Relaxed surfaces of La2NiSi (P21/m)

Miller indices refer to the conventional cell with roughly a = 16.0 Å, b = 4.4 Å, c = 16.1 Å, beta = 119.4°. A slab's termination, or an adsorbate's site, needn't be the most stable one. Unless it was free, the lattice is the bulk crystal's, which may come from another functional.

A (001) slab (80 La, 40 Ni and 40 Si atoms), relaxed in r2SCAN with the first 30 atoms held:
160
Lattice="8.7973 0 0 0 16.0556 0 0 0 43.1713" pbc="T T F"
Ni 1.1 2.135 19.125
Ni 5.498 2.135 19.125
La 3.299 10.743 19.288
La 7.698 10.743 19.288
Si 1.1 4.431 19.743
Si 5.498 4.431 19.743
La 1.1 13.394 19.865
La 5.498 13.394 19.865
La 3.299 6.64 20.185
La 7.698 6.64 20.185
Si 1.1 0.356 20.814
Si 5.498 0.356 20.814
La 3.299 2.641 21.116
La 7.698 2.641 21.116
La 1.1 9.219 21.544
La 5.498 9.219 21.544
Ni 3.299 11.756 21.628
Ni 7.698 11.756 21.628
Ni 1.1 12.165 22.419
Ni 5.498 12.165 22.419
La 3.299 14.701 22.502
La 7.698 14.701 22.502
La 1.1 5.224 22.93
La 5.498 5.224 22.93
Si 3.299 7.51 23.232
Si 7.698 7.51 23.232
La 1.1 1.226 23.861
La 5.498 1.226 23.861
La 3.299 10.527 24.181
La 7.698 10.527 24.181
La 3.299 4.405 7.593
La 0.998 0.927 7.851
La 5.6 0.927 7.851
Ni 7.698 3.126 7.858
La 7.698 5.672 8.118
Ni 1.118 3.599 8.761
Ni 5.48 3.599 8.761
La 1.102 13.173 9.168
La 5.496 13.173 9.168
Si 3.299 15.439 9.414
Si 7.698 15.458 9.508
La 0.995 9.192 10.147
La 5.603 9.192 10.147
La 7.698 2.707 10.547
La 3.299 2.359 10.576
Si 3.299 11.405 10.555
Si 7.698 11.435 10.564
La 1.305 5.588 10.766
La 5.293 5.588 10.766
Ni 7.698 7.134 10.953
Ni 3.299 13.707 11.119
Ni 7.698 13.72 11.136
Ni 3.299 7.247 11.837
La 1.111 15.775 11.754
La 5.487 15.775 11.754
Ni 7.698 9.586 12.09
Ni 3.299 9.67 12.131
Si 1.094 2.973 12.828
Si 5.504 2.973 12.828
La 1.099 12.007 12.827
La 5.499 12.007 12.827
Si 7.698 14.268 13.45
Si 3.299 14.269 13.452
La 1.119 8.133 13.628
La 5.479 8.133 13.628
La 7.698 5.061 13.738
La 3.299 4.995 13.901
Si 7.698 10.245 14.384
Si 3.299 10.265 14.411
La 3.299 1.475 14.494
La 7.698 1.488 14.512
Ni 7.698 12.545 15.139
Ni 3.299 12.554 15.139
Ni 1.078 3.519 15.19
Ni 5.52 3.519 15.19
La 1.098 14.618 15.715
La 5.5 14.618 15.715
Si 1.071 5.778 15.977
Si 5.527 5.778 15.977
La 1.098 11.063 16.482
La 5.5 11.063 16.482
Si 1.104 1.733 16.769
Si 5.494 1.733 16.769
La 3.299 7.874 16.911
La 7.698 7.894 16.891
La 3.299 3.957 17.465
La 7.698 3.954 17.455
Si 3.299 13.238 17.468
Si 7.698 13.237 17.47
Ni 1.088 6.288 18.268
Ni 5.51 6.288 18.268
La 3.299 0.211 18.508
La 7.698 0.21 18.505
Ni 1.109 8.744 18.81
Ni 5.489 8.744 18.81
Si 3.299 3.458 24.322
Si 7.698 3.455 24.321
La 1.097 13.168 24.748
La 5.501 13.168 24.748
Ni 3.299 5.745 24.98
Ni 7.698 5.739 24.982
Ni 3.299 15.219 25.223
Ni 7.698 15.216 25.231
La 1.099 7.617 25.553
La 5.499 7.617 25.553
Ni 3.299 1.619 25.814
Ni 7.698 1.615 25.813
Si 1.099 10.691 26.521
Si 5.499 10.691 26.521
La 1.101 3.893 26.633
La 5.497 3.893 26.633
La 1.109 0.008 27.155
La 5.489 0.008 27.155
Si 3.299 6.117 27.35
Si 7.698 6.114 27.35
La 3.299 12.935 27.505
La 7.698 12.934 27.506
Si 3.299 2.091 28.122
Si 7.698 2.086 28.114
La 3.299 9.276 28.197
La 7.698 9.273 28.201
Ni 1.097 11.506 28.764
Ni 5.501 11.506 28.764
Ni 7.698 4.349 28.979
Ni 3.299 4.352 28.958
La 1.086 6.282 29.607
La 5.512 6.282 29.607
Si 1.108 13.745 29.607
Si 5.49 13.745 29.607
La 1.095 2.826 30.31
La 5.503 2.826 30.31
Si 1.088 9.772 30.366
Si 5.51 9.772 30.366
La 7.698 15.829 30.443
La 3.299 15.825 30.529
La 3.299 11.936 31.098
La 7.698 11.938 31.105
Si 3.299 4.818 31.389
Si 7.698 4.759 31.504
La 7.698 8.041 31.903
La 3.299 8.102 31.851
Ni 1.115 14.248 31.936
Ni 5.483 14.248 31.936
Ni 1.021 0.622 32.406
Ni 5.577 0.622 32.406
Ni 1.094 10.232 32.65
Ni 5.504 10.232 32.65
La 7.698 2.155 33.343
La 3.299 2.242 33.417
Si 1.104 12.389 33.417
Si 5.494 12.389 33.417
La 1.246 5.353 33.675
La 5.352 5.353 33.675
La 7.698 14.527 33.828
La 3.299 14.492 33.868
Si 1.115 8.358 33.958
Si 5.483 8.358 33.958
La 3.299 10.402 34.704
La 7.698 10.39 34.679
Ni 3.299 4.025 35.127

A (010) slab (60 La, 30 Ni and 30 Si atoms), relaxed in r2SCAN with the first 40 atoms held:
120
Lattice="16.0556 0 0 -8.1905 13.7238 0 0 0 26.6367" pbc="T T F"
La 7.87 1.694 12.219
La 3.965 2.286 12.219
Si 13.222 2.322 12.219
La 0.212 3.353 12.219
La 10.743 4.127 12.219
La 6.64 5.023 12.219
La 2.641 5.955 12.219
Ni 11.756 6.466 12.219
La -1.354 7.341 12.219
Si 7.51 8.071 12.219
La 10.527 9.02 12.219
Si 3.435 9.141 12.219
Ni 5.73 9.76 12.219
Ni -0.865 10.1 12.219
Ni 1.585 10.636 12.219
Si 6.126 12.101 12.219
La -3.176 12.406 12.219
Si 2.083 12.935 12.219
La -6.763 13.108 12.219
Ni 4.354 13.714 12.219
Ni 3.511 0.01 14.418
La 14.628 0.616 14.418
Si 5.783 0.789 14.418
La 11.042 1.318 14.418
Si 1.739 1.623 14.418
Ni 6.28 3.088 14.418
Ni 8.73 3.624 14.418
Ni 2.135 3.963 14.418
Si 4.431 4.582 14.418
La -2.662 4.704 14.418
Si 0.356 5.653 14.418
La 9.219 6.383 14.418
Ni -3.891 7.257 14.418
La 5.224 7.769 14.418
La 1.226 8.7 14.418
La -2.878 9.597 14.418
La 7.653 10.371 14.418
Si -5.357 11.402 14.418
La 3.9 11.438 14.418
La -0.005 12.03 14.418
La 11.015 4.295 7.181
La 10.588 8.866 7.667
La 0.106 3.34 7.832
La 6.672 5.125 7.833
La -1.444 7.486 7.762
La 2.731 6.154 7.877
Si 3.5 9.264 7.935
Ni 5.774 9.673 7.934
Ni 1.669 10.674 7.944
La -3.06 12.338 7.91
La -6.937 13.036 7.871
Ni 4.445 13.717 7.911
Si 13.232 2.342 7.977
Ni 11.89 6.572 8.036
Si 7.605 8.088 8.011
Si 5.978 11.974 7.971
Si 2.286 12.877 7.982
La 3.967 2.296 8.101
La 8.105 1.646 8.202
Ni -0.738 10.131 8.151
Ni 8.813 3.766 9.504
Si 0.363 5.662 9.81
Si -5.325 11.432 9.812
Ni 3.49 0.045 9.87
Si 1.65 1.614 9.902
Ni 6.284 3.119 9.947
Ni 2.129 3.983 9.88
Si 4.434 4.671 9.927
La 9.316 6.384 9.929
La 14.644 0.579 10.04
Si 5.791 0.764 10.02
La 11.107 1.378 10.023
La -2.759 4.693 9.993
La 1.224 8.774 9.986
La 7.716 10.385 10.049
La 0.046 12.169 10.031
Ni -3.689 7.413 10.113
La 5.251 7.786 10.069
La -2.78 9.743 10.143
La 3.909 11.418 10.17
La 3.956 2.306 16.467
La 10.645 3.981 16.493
Ni 11.554 6.311 16.524
La 7.819 1.555 16.606
La 0.149 3.339 16.588
La 2.615 5.938 16.567
La 10.624 9.031 16.643
La -3.242 12.346 16.614
Si 2.074 12.96 16.616
La -6.779 13.145 16.596
La 6.641 4.95 16.65
La -1.451 7.34 16.707
Si 3.431 9.053 16.71
Ni 1.581 10.604 16.69
Si 6.215 12.11 16.735
Si 13.19 2.292 16.825
Si 7.502 8.062 16.827
Ni 5.736 9.741 16.757
Ni 4.375 13.679 16.767
Ni -0.948 9.958 17.133
La -0.24 12.077 18.435
Ni 8.603 3.592 18.486
La 3.898 11.428 18.535
Si 0.26 5.636 18.626
Ni -4.025 7.152 18.601
Ni 3.42 0.007 18.726
Si 5.579 0.847 18.655
La 10.925 1.386 18.727
Si 1.887 1.749 18.665
Ni 6.196 3.05 18.692
Ni 2.091 4.051 18.703
Si 4.365 4.459 18.702
Si -5.366 11.381 18.66
La 14.802 0.688 18.766
La 5.134 7.569 18.76
La 1.193 8.599 18.803
La 7.759 10.384 18.805
La 9.309 6.237 18.875
La -2.723 4.858 18.969
La -3.15 9.429 19.456
